Relaxed structures: Pnma SrCaSn(001) on P63/mmc WSe2(0001)

2 cells of SrCaSn(001) on 9 of WSe2(0001), with [110] along [11-20]; the film is strained by +1.8% and −3.7% in the plane and +1.3% along its normal. The learned potential PET-MAD placed the film on the substrate, for up to three pairs of terminations. DFT then relaxed up to 6 Å on each side of the interface, with the rest of the substrate held and the rest of the film rigid, and the same atoms of each slab alone.

The strained slab of Pnma SrCaSn(001) alone (20 Ca, 20 Sn and 20 Sr atoms), relaxed in r2SCAN+rVV10:
60
Lattice="9.8979 0 0 -4.949 8.5719 0 0 0 35.84" pbc="T T F"
Sr 2.2 2.5 6.596
Sr 4.676 6.786 6.595
Sn 5.142 3.659 7.266
Sn -2.281 7.945 7.265
Ca 7.873 2.081 7.464
Ca 0.45 6.368 7.464
Ca 4.673 1.072 8.904
Ca -2.749 5.357 8.904
Sn 0.071 3.729 9.204
Sn 2.544 8.016 9.206
Sr 0.927 0.377 9.954
Sr 3.402 4.664 9.954
Sr 7.094 2.529 11.307
Sr -0.329 6.816 11.307
Sn 3.744 1.607 11.936
Sn 6.218 5.893 11.936
Ca 0.907 3.247 12.383
Ca 3.381 7.533 12.383
Ca 4.323 4.125 13.731
Ca -3.1 8.411 13.731
Sn 8.909 1.478 14.179
Sn 1.486 5.764 14.179
Sr 5.536 0.566 14.806
Sr -1.888 4.852 14.806
Sr 1.825 2.706 16.173
Sr 4.3 6.992 16.173
Sn 5.198 3.618 16.801
Sn -2.225 7.904 16.801
Ca 8.038 1.983 17.248
Ca 0.614 6.269 17.248
Ca 4.618 1.103 18.6
Ca -2.806 5.388 18.6
Sn 0.034 3.748 19.044
Sn 2.509 8.034 19.044
Sr 0.933 0.375 19.674
Sr 3.408 4.661 19.674
Sr 7.121 2.518 21.044
Sr -0.303 6.804 21.044
Sn 3.744 1.607 21.671
Sn 6.218 5.893 21.671
Ca 0.907 3.247 22.118
Ca 3.381 7.533 22.118
Ca 4.323 4.125 23.466
Ca -3.1 8.411 23.466
Sn 8.909 1.478 23.914
Sn 1.486 5.764 23.914
Sr 5.555 0.558 24.574
Sr -1.868 4.844 24.574
Sr 1.843 2.701 25.9
Sr 4.318 6.987 25.9
Sn 5.167 3.64 26.648
Sn -2.256 7.926 26.648
Ca 7.986 2.011 26.961
Ca 0.563 6.297 26.961
Ca 4.791 0.997 28.453
Ca -2.632 5.282 28.453
Sn 0.105 3.701 28.585
Sn 2.579 7.987 28.585
Sr 0.582 0.574 29.294
Sr 3.056 4.86 29.294
